Relaxed structures from a DFT study of interstitial H near the interface of HfO2/SiO2 on Si(001)

They can include metastable forms and reference structures, such as a clean host or a free molecule. Learned potentials proposed many of the starting structures, and made any amorphous part.

A periodic cell (H5Hf33O130Si122, net moment 1 μB), relaxed in r2SCAN:
290
Lattice="10.8885 0 0 0 10.8885 0 1.0762 -0.3654 37.9438" pbc="T T T"
O 2.877 2.726 0.118
O 8.34 8.107 0.173
Si 9.484 9.264 0.238
Si 4.056 3.851 0.262
Si 1.613 1.73 0.394
Si 2.027 7.042 0.35
Si 4.127 9.382 0.391
Si 7.534 1.793 0.542
Si 7.222 6.967 0.472
Si 9.206 3.574 0.579
Si 0.266 8.143 1.516
Si 2.849 0.046 1.586
Si 5.698 2.776 1.626
Si 8.508 0.015 1.69
Si 3.052 5.457 1.697
Si 5.657 8.192 1.72
Si 0.124 2.761 1.832
Si 8.331 5.38 1.771
Si 4.295 1.373 2.949
Si 1.585 4.151 3.048
Si 9.809 6.789 2.972
Si 1.554 9.525 2.973
Si 7.059 9.568 3.024
Si 6.95 4.097 3.133
Si 4.367 6.799 3.104
Si 9.808 1.289 3.171
Si 8.429 8.159 4.347
Si 5.653 0.023 4.359
Si 2.952 2.729 4.354
Si 8.372 2.7 4.416
Si 0.238 5.484 4.417
Si 2.936 8.183 4.362
Si 5.671 5.461 4.511
Si 0.281 10.829 4.471
Si 4.312 9.535 5.738
Si 1.634 1.359 5.77
Si 7.004 1.358 5.76
Si 4.272 4.077 5.777
Si 9.758 4.083 5.75
Si 1.591 6.841 5.76
Si 7.086 6.827 5.784
Si 9.76 9.491 5.776
Si 2.978 -0.003 7.146
Si 8.385 -0.01 7.095
Si 0.237 2.718 7.106
Si 5.656 2.727 7.113
Si 8.424 5.44 7.148
Si 2.932 5.468 7.114
Si 0.23 8.15 7.15
Si 5.69 8.185 7.113
Si 4.339 1.371 8.498
Si 9.742 1.353 8.455
Si 1.576 4.111 8.464
Si 7.019 4.076 8.473
Si 4.318 6.811 8.467
Si 9.774 6.801 8.531
Si 1.595 9.507 8.497
Si 7.053 9.538 8.486
Si 5.72 0.021 9.847
Si 11.082 -0.031 9.817
Si 8.365 2.697 9.826
Si 2.966 2.775 9.799
Si 5.674 5.455 9.833
Si 11.137 5.434 9.889
Si 2.978 8.149 9.871
Si 8.393 8.171 9.871
Si 1.578 1.381 11.057
Si 4.361 4.072 11.205
Si 9.683 4.087 11.17
Si 1.648 6.764 11.248
Si 7.002 6.822 11.217
Si 4.37 9.55 11.181
Si 7.075 1.327 11.269
Si 9.754 9.511 11.261
Si 2.982 0.097 12.395
Si 11.04 2.644 12.397
Si 5.717 2.717 12.609
Si 8.351 5.467 12.569
Si 11.167 8.141 12.584
Si 5.704 8.221 12.616
Si 8.375 -0.059 12.702
Si 3.208 5.289 12.897
Si 1.44 4.013 13.723
Si 1.672 9.63 13.743
Si 9.789 1.344 13.935
Si 4.281 1.367 13.901
H 4.107 4.407 13.853
Si 9.733 6.839 13.928
Si 6.987 4.143 14.004
Si 4.295 7.043 14.088
Si 7.009 9.506 14.167
Si 2.594 2.529 15.067
Si 10.897 5.195 15.083
Si 0.559 0.192 15.177
Si 8.694 2.988 15.182
Si 3.292 8.862 15.242
Si 5.109 10.482 15.238
Si 5.862 5.816 15.317
Si 8.253 7.866 15.474
O 1.618 1.343 15.648
O 9.795 4.109 15.695
O 7.121 6.741 15.804
H 0.832 5.8 16.153
O 3.037 3.354 16.397
O 8.148 2.199 16.507
H 5.407 0.039 16.63
O 11.18 10.238 16.564
O 5.109 5.433 16.712
O 2.505 8.693 16.703
O 8.935 8.139 16.952
Si 1.281 9.38 17.546
Si 2.576 3.408 17.946
O 6.45 3.562 17.889
Si 7.837 2.733 18.004
O 10.019 5.932 17.982
O 1.047 3.991 18.067
Si 5.298 4.673 18.115
Si 9.793 7.525 18.195
O 11.24 8.25 18.238
O 9.202 3.49 18.493
O 2.678 1.928 18.566
O 3.806 4.247 18.625
Si 10.482 4.511 18.636
O 1.947 10.292 18.702
O 7.434 1.52 18.967
O 5.938 5.593 19.287
Si 2.064 0.796 19.524
O 9.005 7.762 19.624
O 0.565 1.323 19.892
O 6.667 10.088 19.978
O 10.711 4.762 20.208
Si 7.531 0.563 20.251
O 9.13 0.282 20.426
Si 6.381 5.207 20.799
O 2.932 0.611 20.87
Si 10.387 1.06 21.05
O 7.825 4.551 21.074
Si 9.195 8.012 21.219
Hf 5.996 8.819 21.308
O 5.279 4.173 21.43
O 6.378 6.68 21.503
O 7.08 1.225 21.645
O 10.363 8.976 21.581
O 3.249 5.777 21.656
Hf 9.713 4.486 21.821
O 10.023 2.439 21.899
O 4.143 8.251 21.876
O 7.854 8.59 22.049
O 9.32 6.601 22.072
O 1.545 7.715 22.145
O 2.846 3.163 22.165
Si 3.885 4.385 22.186
O 11.04 0.302 22.329
Si 3.009 7.204 22.363
O 5.388 10.297 22.571
Hf 3.147 1.054 22.783
O 11.29 4.833 23.137
Hf 0.689 9.254 23.118
Hf 7.579 6.654 23.325
O 2.581 9.975 23.281
Hf 6.576 0.866 23.532
O 4.901 1.978 23.579
O 1.587 1.83 23.729
O 3.837 4.621 23.844
O 6.467 5.026 23.811
O 8.857 4.882 23.943
Hf 10.432 1.558 23.952
O 8.405 1.999 24.003
O 3.342 7.226 24.038
O 5.877 7.633 24.032
Hf 4.434 9.212 24.118
Hf 1.843 3.845 24.165
Hf 10.427 6.05 24.724
O 11.459 7.846 24.653
O 10.632 10.618 24.725
O 8.727 7.469 24.78
O 6.22 10.162 24.884
Hf 7.501 3.624 25.004
Hf 5.038 5.941 24.976
O 3.716 0.352 25.05
O 10.996 3.091 25.251
O 6.578 1.686 25.542
O 1.377 5.497 25.458
Hf 4.54 2.215 25.716
O 2.715 3.027 25.891
O 5.586 4.027 25.922
Hf 2.154 7.332 26
O 3.715 8.787 26.022
O 6.699 6.285 26.315
O 3.757 6.038 26.499
O 8.602 9.783 26.514
O 9.787 6.008 26.599
Hf 6.817 -0.233 26.749
O 1.455 0.789 26.839
Hf 8.296 7.599 26.775
Hf 10.521 10.434 26.779
O 7.994 3.77 26.897
O 1.279 9.133 26.859
Hf 3.019 10.487 26.896
O 9.923 1.466 27.023
Hf 0.937 2.728 27.147
O 4.69 0.901 27.345
O 6.494 8.827 27.547
Hf 6.508 4.927 27.882
O 9.971 7.956 28.012
O 1.943 6.916 28.061
O 7.266 1.143 28.183
O 10.388 3.925 28.193
O 2.239 3.803 28.309
Hf 8.875 2.507 28.367
O 4.904 3.676 28.443
Hf 3.376 5.484 28.482
O 8.021 6.183 28.54
Hf 9.953 5.866 28.74
O 5.222 6.399 28.837
O 2.771 9.731 28.857
O 10.619 10.345 28.863
Hf 0.833 8.523 28.966
Hf 5.597 1.889 29.194
O 0.925 1.878 29.337
O 7.298 3.48 29.394
Hf 5.765 8.338 29.378
O 5.409 10.494 29.649
O 3.728 1.516 29.887
O 11.068 6.946 30.103
Hf 2.357 2.98 30.189
O 9.278 1.89 30.262
O 2.906 5.122 30.37
O 7.38 8.211 30.358
Hf 3.605 10.372 30.51
Hf 10.9 0.5 30.573
O 9.538 4.673 30.731
O 4.404 8.479 30.878
O 0.921 9.371 30.874
O 5.852 2.508 31.227
Hf 7.929 3.252 31.383
O 1.943 0.865 31.594
O 1.056 3.696 31.643
Si 10.578 4.511 31.948
Si 7.711 8.412 31.927
O 3.505 3.389 32.059
O 7.073 4.936 32.063
Hf 11.165 7.875 32.126
O 2.396 7.219 32.246
O 9.173 7.852 32.19
O 9.882 0.1 32.264
O 7.461 9.96 32.297
Hf 2.515 5.192 32.447
Si 4.832 2.603 32.5
O 7.809 1.715 32.617
O 11.236 5.822 32.611
O 6.502 7.598 32.746
O 3.208 9.843 32.687
Si 8.408 0.253 32.907
O 4.258 1.121 32.871
O 4.726 5.95 32.932
Hf 4.056 7.959 32.946
Si 2.744 0.481 32.981
O 9.762 3.598 33.052
Si 6.376 5.945 33.081
O 5.445 3.316 33.834
O 11.199 8.723 33.917
O 1.924 0.781 34.303
O 2.438 5.202 34.409
O 8.264 0.068 34.531
O 7.187 5.84 34.494
Si 9.984 3.442 34.713
O 3.415 7.622 34.804
O 11.51 2.887 35.055
O 8.79 2.514 35.243
O 9.26 7.469 35.227
O 3.489 2.542 35.315
O 9.64 4.916 35.267
Si 10.757 8.14 35.347
Si 1.958 1.96 35.428
Si 5.117 2.798 35.361
Si 2.444 6.456 35.428
Si 7.815 1.243 35.544
O 6.201 1.57 35.51
Si 8.487 6.062 35.457
O 11.824 6.982 35.719
O 5.447 3.807 36.601
O 10.813 9.225 36.586
O 1.869 1.27 36.893
O 2.876 5.886 36.89
O 8.166 0.778 37.042
O 7.868 5.994 36.958
H 5.853 9.587 37.125
H 10.768 3.636 37.196
O 4.124 7.878 37.86

A periodic cell (H5Hf33O130Si122, charge +1), relaxed in r2SCAN:
290
Lattice="10.8885 0 0 0 10.8885 0 1.0762 -0.3654 37.9438" pbc="T T T"
O 2.856 2.742 0.143
O 8.319 8.125 0.196
Si 9.466 9.277 0.236
Si 4.038 3.865 0.261
Si 2.008 7.055 0.347
Si 1.593 1.743 0.395
Si 4.108 9.398 0.391
Si 7.518 1.807 0.539
Si 7.203 6.978 0.471
Si 9.189 3.589 0.579
Si 0.247 8.155 1.515
Si 2.83 0.062 1.588
Si 5.68 2.791 1.625
Si 8.491 0.03 1.689
Si 3.035 5.473 1.696
Si 5.636 8.205 1.719
Si 0.103 2.775 1.834
Si 8.312 5.392 1.774
Si 4.277 1.389 2.948
Si 1.565 4.17 3.045
Si 9.789 6.805 2.97
Si 1.532 9.54 2.971
Si 7.039 9.584 3.02
Si 6.928 4.112 3.133
Si 4.345 6.815 3.104
Si 9.786 1.304 3.172
Si 2.931 2.748 4.348
Si 8.409 8.177 4.343
Si 5.634 0.039 4.356
Si 8.347 2.713 4.414
Si 0.217 5.5 4.414
Si 2.914 8.2 4.36
Si 5.648 5.478 4.509
Si 0.259 10.843 4.469
Si 9.729 4.103 5.742
Si 4.286 9.558 5.733
Si 1.609 1.381 5.762
Si 6.988 1.367 5.761
Si 4.254 4.089 5.775
Si 7.061 6.846 5.779
Si 1.569 6.858 5.758
Si 9.739 9.505 5.776
Si 2.951 0.025 7.136
Si 8.367 0.002 7.1
Si 5.639 2.737 7.11
Si 11.086 2.73 7.095
Si 2.912 5.48 7.106
Si 8.398 5.46 7.139
Si 0.208 8.167 7.147
Si 5.669 8.214 7.105
Si 1.528 4.136 8.443
Si 4.325 1.383 8.496
Si 9.721 1.365 8.466
Si 7.01 4.078 8.469
Si 4.286 6.842 8.452
Si 9.74 6.819 8.521
Si 1.571 9.54 8.484
Si 7.03 9.555 8.493
Si 11.063 -0.016 9.828
Si 8.36 2.721 9.845
Si 2.896 2.759 9.763
Si 5.696 5.506 9.799
Si 2.949 8.194 9.846
Si 5.684 0.021 9.862
Si 11.088 5.452 9.872
Si 8.371 8.185 9.874
Si 4.103 4.333 11.025
Si 1.568 1.376 11.093
Si 9.697 4.083 11.198
Si 7.006 6.824 11.242
Si 1.556 6.853 11.201
Si 4.361 9.528 11.2
Si 7.08 1.31 11.264
Si 9.717 9.535 11.27
H 4.877 3.36 12.056
Si 2.99 0.076 12.416
Si 11.066 2.653 12.443
Si 8.36 5.452 12.585
Si 2.916 5.569 12.619
Si 5.688 8.183 12.642
Si 11.105 8.181 12.596
Si 8.355 -0.062 12.719
Si 5.91 2.493 12.912
Si 1.55 4.027 13.714
Si 1.687 9.599 13.764
Si 9.808 1.312 13.944
Si 4.281 1.229 14.029
Si 9.752 6.798 13.959
Si 7.083 4.133 14.107
Si 4.268 6.912 14.053
Si 7.016 9.461 14.178
Si 2.64 2.522 15.101
Si 10.985 5.179 15.105
Si 0.576 0.172 15.187
Si 8.795 2.948 15.248
Si 5.841 5.757 15.349
Si 3.273 8.737 15.255
Si 5.112 10.325 15.319
Si 8.256 7.83 15.485
O 1.575 1.394 15.613
O 9.917 4.06 15.713
O 7.059 6.757 15.767
H 0.9 5.82 16.168
O 3.048 3.355 16.424
O 8.22 2.165 16.552
O 11.212 10.238 16.578
H 5.393 -0.128 16.716
O 5.086 5.425 16.744
O 2.475 8.616 16.705
O 8.915 8.095 16.962
Si 1.285 9.351 17.569
O 6.49 3.571 17.832
Si 7.861 2.727 18.039
Si 2.59 3.384 17.987
O 10.037 5.913 17.977
O 1.071 3.985 18.098
Si 5.32 4.647 18.143
Si 9.783 7.498 18.219
O 11.218 8.244 18.249
O 9.225 3.483 18.52
O 2.679 1.887 18.557
O 3.839 4.197 18.656
Si 10.504 4.507 18.673
O 1.984 10.258 18.702
O 7.404 1.537 19
O 5.967 5.565 19.3
Si 2.078 0.761 19.542
O 8.992 7.733 19.634
O 0.575 1.279 19.892
O 6.663 10.082 19.987
O 10.726 4.78 20.233
Si 7.527 0.554 20.271
O 9.131 0.282 20.406
Si 6.396 5.197 20.826
O 2.948 0.591 20.881
Si 10.388 1.045 21.054
O 7.837 4.533 21.082
Si 9.196 8.001 21.232
Hf 5.996 8.818 21.334
O 5.287 4.166 21.442
O 6.392 6.676 21.509
O 10.377 8.962 21.561
O 7.092 1.208 21.669
O 3.255 5.765 21.662
Hf 9.719 4.476 21.849
O 10.033 2.432 21.889
O 4.143 8.239 21.86
O 9.321 6.593 22.084
O 1.548 7.702 22.146
O 7.864 8.591 22.061
O 2.857 3.148 22.17
Si 3.89 4.375 22.199
O 11.025 0.286 22.337
Si 3.014 7.194 22.365
O 5.379 10.297 22.587
Hf 3.158 1.043 22.804
O 11.296 4.825 23.149
Hf 0.69 9.239 23.12
Hf 7.585 6.658 23.345
O 2.579 9.963 23.286
Hf 6.58 0.858 23.557
O 4.909 1.975 23.595
O 1.588 1.819 23.73
O 6.473 5.027 23.816
O 3.839 4.614 23.853
O 8.863 4.877 23.949
Hf 10.434 1.545 23.963
O 8.41 1.997 24.009
O 3.349 7.223 24.04
O 5.878 7.637 24.03
Hf 4.43 9.209 24.137
Hf 1.846 3.835 24.179
Hf 10.432 6.042 24.741
O 11.463 7.836 24.656
O 10.634 10.608 24.733
O 8.735 7.466 24.793
O 6.217 10.156 24.901
Hf 7.502 3.62 25.013
Hf 5.04 5.938 24.982
O 3.714 0.347 25.052
O 10.999 3.082 25.258
O 1.381 5.488 25.47
O 6.585 1.681 25.556
Hf 4.544 2.213 25.732
O 2.716 3.017 25.9
O 5.587 4.024 25.924
Hf 2.155 7.326 26.011
O 3.714 8.782 26.033
O 6.7 6.282 26.318
O 3.76 6.035 26.505
O 8.599 9.778 26.526
O 9.789 6.001 26.612
Hf 6.814 -0.24 26.768
O 1.451 0.784 26.847
Hf 8.296 7.597 26.789
Hf 10.518 10.429 26.79
O 7.994 3.767 26.905
O 1.276 9.127 26.866
Hf 3.014 10.483 26.905
O 9.92 1.462 27.03
Hf 0.934 2.723 27.159
O 4.688 0.892 27.352
O 6.495 8.817 27.559
Hf 6.506 4.924 27.889
O 9.97 7.951 28.022
O 1.941 6.91 28.069
O 7.264 1.138 28.197
O 10.386 3.92 28.204
O 2.238 3.796 28.318
Hf 8.872 2.502 28.377
O 4.902 3.668 28.441
Hf 3.374 5.477 28.489
O 8.019 6.18 28.547
Hf 9.951 5.861 28.752
O 5.22 6.391 28.846
O 2.766 9.727 28.863
O 10.616 10.341 28.872
Hf 0.831 8.519 28.974
Hf 5.594 1.885 29.203
O 0.92 1.873 29.345
O 7.293 3.478 29.401
Hf 5.761 8.331 29.388
O 5.403 10.486 29.654
O 3.724 1.512 29.897
O 11.066 6.944 30.113
Hf 2.351 2.974 30.199
O 9.273 1.889 30.273
O 2.903 5.118 30.378
O 7.377 8.208 30.368
Hf 3.6 10.367 30.516
Hf 10.894 0.497 30.582
O 9.531 4.674 30.739
O 4.398 8.475 30.887
O 0.92 9.37 30.882
O 5.847 2.506 31.235
Hf 7.923 3.251 31.39
O 1.938 0.867 31.603
O 1.05 3.697 31.65
Si 7.705 8.412 31.936
Si 10.572 4.513 31.954
O 3.497 3.387 32.069
O 7.066 4.934 32.072
Hf 11.158 7.874 32.128
O 9.166 7.852 32.204
O 9.876 0.097 32.274
O 2.389 7.219 32.255
O 7.454 9.96 32.307
Si 4.825 2.603 32.506
Hf 2.509 5.192 32.451
O 7.804 1.717 32.631
O 11.229 5.822 32.621
O 3.204 9.844 32.696
O 6.494 7.597 32.755
Si 8.402 0.253 32.914
O 4.253 1.124 32.889
O 4.717 5.949 32.942
Hf 4.05 7.96 32.95
Si 2.739 0.481 32.988
O 9.755 3.6 33.061
Si 6.367 5.944 33.085
O 5.436 3.321 33.841
O 11.196 8.723 33.924
O 1.918 0.784 34.311
O 2.425 5.202 34.418
O 8.256 0.07 34.541
O 7.177 5.84 34.502
Si 9.974 3.446 34.717
O 3.408 7.625 34.814
O 11.498 2.891 35.069
O 9.251 7.473 35.242
O 3.479 2.545 35.333
O 8.782 2.519 35.259
O 9.631 4.919 35.28
Si 10.75 8.142 35.349
Si 1.947 1.965 35.429
Si 5.106 2.802 35.362
Si 2.433 6.46 35.428
Si 7.804 1.248 35.545
O 6.191 1.577 35.524
Si 8.478 6.065 35.458
O 11.817 6.99 35.739
O 5.432 3.814 36.607
O 10.797 9.233 36.591
O 1.853 1.278 36.901
O 2.866 5.89 36.896
O 8.15 0.784 37.05
O 7.857 6 36.964
H 5.836 9.606 37.129
H 10.764 3.657 37.203
O 4.101 7.897 37.87

A periodic cell (H5Hf33O130Si122, charge +1), relaxed in r2SCAN:
290
Lattice="10.8885 0 0 0 10.8885 0 1.0762 -0.3654 37.9438" pbc="T T T"
O 2.864 2.74 0.14
O 8.326 8.125 0.193
Si 9.472 9.278 0.237
Si 4.044 3.864 0.262
Si 2.014 7.053 0.349
Si 1.6 1.742 0.395
Si 4.114 9.395 0.388
Si 7.524 1.807 0.54
Si 7.21 6.979 0.472
Si 9.195 3.589 0.577
Si 0.255 8.156 1.515
Si 2.837 0.06 1.585
Si 5.688 2.79 1.627
Si 8.498 0.031 1.689
Si 3.041 5.472 1.697
Si 5.643 8.205 1.717
Si 0.111 2.775 1.832
Si 8.322 5.393 1.771
Si 4.283 1.385 2.947
Si 1.573 4.168 3.045
Si 9.798 6.803 2.97
Si 1.542 9.539 2.97
Si 7.045 9.583 3.018
Si 6.94 4.112 3.131
Si 4.354 6.814 3.103
Si 9.794 1.305 3.17
Si 2.939 2.745 4.348
Si 8.416 8.175 4.339
Si 5.639 0.035 4.356
Si 8.36 2.717 4.413
Si 0.227 5.5 4.415
Si 2.924 8.2 4.359
Si 0.27 -0.043 4.465
Si 5.658 5.476 4.506
Si 9.745 4.1 5.748
Si 4.295 9.551 5.738
Si 1.618 1.38 5.763
Si 6.99 1.375 5.752
Si 4.264 4.088 5.771
Si 7.071 6.845 5.776
Si 1.582 6.855 5.755
Si 9.747 9.508 5.766
Si 2.961 0.025 7.137
Si 8.374 0.012 7.079
Si 0.223 2.736 7.106
Si 5.642 2.734 7.113
Si 2.928 5.481 7.103
Si 8.402 5.456 7.136
Si 0.219 8.17 7.134
Si 5.674 8.197 7.11
Si 4.322 1.386 8.505
Si 9.726 1.368 8.452
Si 1.581 4.121 8.457
Si 7.006 4.087 8.47
Si 4.309 6.815 8.469
Si 9.755 6.817 8.504
Si 1.579 9.536 8.479
Si 7.035 9.569 8.465
Si 5.699 0.026 9.849
Si 11.066 -0.01 9.808
Si 8.339 2.703 9.828
Si 2.96 2.79 9.818
Si 5.656 5.439 9.842
Si 11.128 5.462 9.844
Si 2.965 8.185 9.832
Si 8.391 8.214 9.83
Si 1.569 1.385 11.061
Si 9.735 4.054 11.137
Si 1.605 6.828 11.2
Si 6.978 6.872 11.16
Si 4.362 9.534 11.185
Si 7.038 1.343 11.28
Si 4.309 4.117 11.264
Si 9.717 9.551 11.251
Si 2.968 0.079 12.386
Si 11.074 2.65 12.439
Si 8.578 5.684 12.364
Si 5.622 2.673 12.624
Si 2.957 5.515 12.607
Si 5.681 8.183 12.636
Si 11.155 8.212 12.551
Si 8.328 -0.057 12.7
H 7.548 4.923 13.356
Si 1.529 4.037 13.72
Si 1.685 9.626 13.757
Si 4.25 1.282 13.948
Si 9.787 1.31 13.918
Si 4.241 6.923 14.045
Si 9.814 6.882 13.956
Si 6.993 9.468 14.17
Si 6.766 3.868 14.281
Si 2.616 2.519 15.089
Si 10.925 5.165 15.076
Si 0.554 0.186 15.18
Si 8.723 2.891 15.24
Si 3.271 8.772 15.246
Si 5.093 10.39 15.266
Si 5.769 5.759 15.373
Si 8.227 7.818 15.456
O 1.546 1.405 15.627
O 9.761 4.106 15.618
O 7.113 6.639 15.647
H 0.805 5.768 16.183
O 3.06 3.342 16.416
O 8.232 2.111 16.581
O 11.184 10.24 16.564
H 5.378 -0.049 16.658
O 2.469 8.647 16.696
O 5.06 5.526 16.808
O 8.865 8.05 16.949
Si 1.262 9.358 17.555
O 6.492 3.601 17.752
Si 7.847 2.735 18.038
Si 2.59 3.37 17.975
O 10.027 5.901 17.984
O 1.066 3.974 18.083
Si 5.316 4.655 18.149
Si 9.76 7.485 18.206
O 11.191 8.238 18.209
O 2.67 1.874 18.55
O 9.217 3.483 18.511
O 3.843 4.174 18.654
Si 10.503 4.498 18.675
O 1.939 10.256 18.709
O 7.345 1.595 19.036
O 5.982 5.531 19.32
Si 2.062 0.76 19.545
O 8.978 7.733 19.624
O 0.57 1.3 19.904
O 6.651 10.101 19.992
O 10.731 4.762 20.233
Si 7.509 0.577 20.279
O 9.117 0.314 20.38
O 2.936 0.588 20.881
Si 6.399 5.187 20.852
Si 10.373 1.057 21.056
O 7.84 4.526 21.106
Si 9.194 8.004 21.222
Hf 5.994 8.826 21.337
O 5.287 4.158 21.463
O 6.393 6.676 21.514
O 10.38 8.961 21.539
O 7.093 1.211 21.69
O 3.259 5.765 21.663
O 10.025 2.439 21.902
Hf 9.725 4.481 21.858
O 4.142 8.24 21.854
O 9.32 6.598 22.078
O 1.548 7.702 22.143
O 7.865 8.597 22.055
O 2.854 3.149 22.177
Si 3.887 4.375 22.209
O 10.994 0.282 22.338
Si 3.014 7.196 22.364
O 5.373 10.302 22.593
Hf 3.156 1.044 22.806
Hf 0.684 9.238 23.113
O 11.3 4.833 23.154
Hf 7.587 6.665 23.347
O 2.571 9.964 23.284
Hf 6.576 0.859 23.573
O 4.905 1.978 23.603
O 1.581 1.814 23.726
O 6.474 5.034 23.818
O 3.833 4.618 23.861
Hf 10.427 1.542 23.971
O 8.406 1.998 24.02
O 8.865 4.882 23.953
O 3.349 7.227 24.039
O 5.878 7.643 24.03
Hf 4.426 9.211 24.141
Hf 1.843 3.832 24.184
Hf 10.432 6.044 24.748
O 11.464 7.836 24.652
O 10.632 10.603 24.736
O 8.736 7.471 24.796
O 6.212 10.155 24.909
Hf 7.501 3.624 25.016
Hf 5.04 5.943 24.984
O 3.709 0.346 25.052
O 10.998 3.083 25.26
O 1.381 5.488 25.477
O 6.581 1.683 25.566
Hf 4.542 2.214 25.738
O 2.713 3.014 25.902
O 5.586 4.027 25.922
Hf 2.154 7.327 26.012
O 3.713 8.782 26.036
O 6.7 6.282 26.319
O 3.76 6.038 26.507
O 8.595 9.781 26.53
O 9.788 6.003 26.617
Hf 6.808 -0.242 26.778
O 1.448 0.783 26.848
Hf 8.294 7.599 26.794
Hf 10.514 10.428 26.793
O 7.994 3.768 26.907
O 1.274 9.126 26.867
Hf 3.01 10.483 26.908
O 9.918 1.462 27.031
Hf 0.932 2.722 27.164
O 4.686 0.888 27.354
O 6.494 8.812 27.562
Hf 6.505 4.924 27.891
O 9.967 7.954 28.025
O 1.941 6.911 28.07
O 7.263 1.138 28.202
O 10.384 3.921 28.206
O 2.238 3.796 28.32
Hf 8.871 2.502 28.379
O 4.903 3.663 28.437
Hf 3.371 5.478 28.49
O 8.016 6.182 28.549
Hf 9.948 5.861 28.756
O 5.219 6.388 28.848
O 2.763 9.728 28.864
O 10.615 10.342 28.874
Hf 0.83 8.52 28.977
Hf 5.594 1.886 29.206
O 0.92 1.874 29.345
O 7.293 3.48 29.403
Hf 5.762 8.327 29.393
O 5.403 10.483 29.654
O 3.725 1.512 29.899
O 11.066 6.944 30.115
Hf 2.352 2.974 30.201
O 9.274 1.891 30.274
O 2.905 5.117 30.378
O 7.377 8.206 30.372
Hf 3.601 10.366 30.517
Hf 10.895 0.497 30.584
O 9.531 4.676 30.74
O 4.396 8.473 30.888
O 0.919 9.37 30.884
O 5.847 2.508 31.236
Hf 7.923 3.253 31.392
O 1.939 0.867 31.604
O 1.05 3.697 31.65
Si 7.706 8.411 31.939
Si 10.572 4.513 31.956
O 3.497 3.386 32.071
O 7.067 4.935 32.073
Hf 11.159 7.874 32.132
O 9.167 7.852 32.206
O 9.875 0.098 32.274
O 2.39 7.219 32.257
O 7.454 9.96 32.308
Si 4.826 2.604 32.509
Hf 2.51 5.192 32.454
O 7.803 1.716 32.63
O 11.23 5.823 32.623
O 3.205 9.844 32.696
O 6.494 7.598 32.758
Si 8.402 0.253 32.915
O 4.255 1.123 32.887
O 4.718 5.949 32.943
Si 2.741 0.481 32.989
Hf 4.051 7.96 32.954
O 9.754 3.6 33.061
Si 6.368 5.944 33.088
O 5.438 3.321 33.842
O 11.198 8.724 33.926
O 1.92 0.783 34.312
O 2.426 5.202 34.419
O 8.257 0.07 34.541
O 7.18 5.84 34.503
Si 9.976 3.446 34.718
O 3.408 7.624 34.816
O 11.5 2.89 35.066
O 9.253 7.473 35.241
O 3.482 2.546 35.331
O 8.783 2.519 35.257
O 9.634 4.919 35.278
Si 1.949 1.965 35.431
Si 5.108 2.803 35.364
Si 2.434 6.459 35.431
Si 10.752 8.143 35.351
Si 7.806 1.248 35.547
O 6.193 1.576 35.524
Si 8.481 6.065 35.459
O 11.818 6.989 35.739
O 5.437 3.815 36.608
O 10.802 9.234 36.591
O 1.857 1.278 36.901
O 2.868 5.888 36.898
O 8.154 0.784 37.05
O 7.862 6 36.965
H 5.842 9.601 37.124
H 10.769 3.655 37.2
O 4.108 7.893 37.867
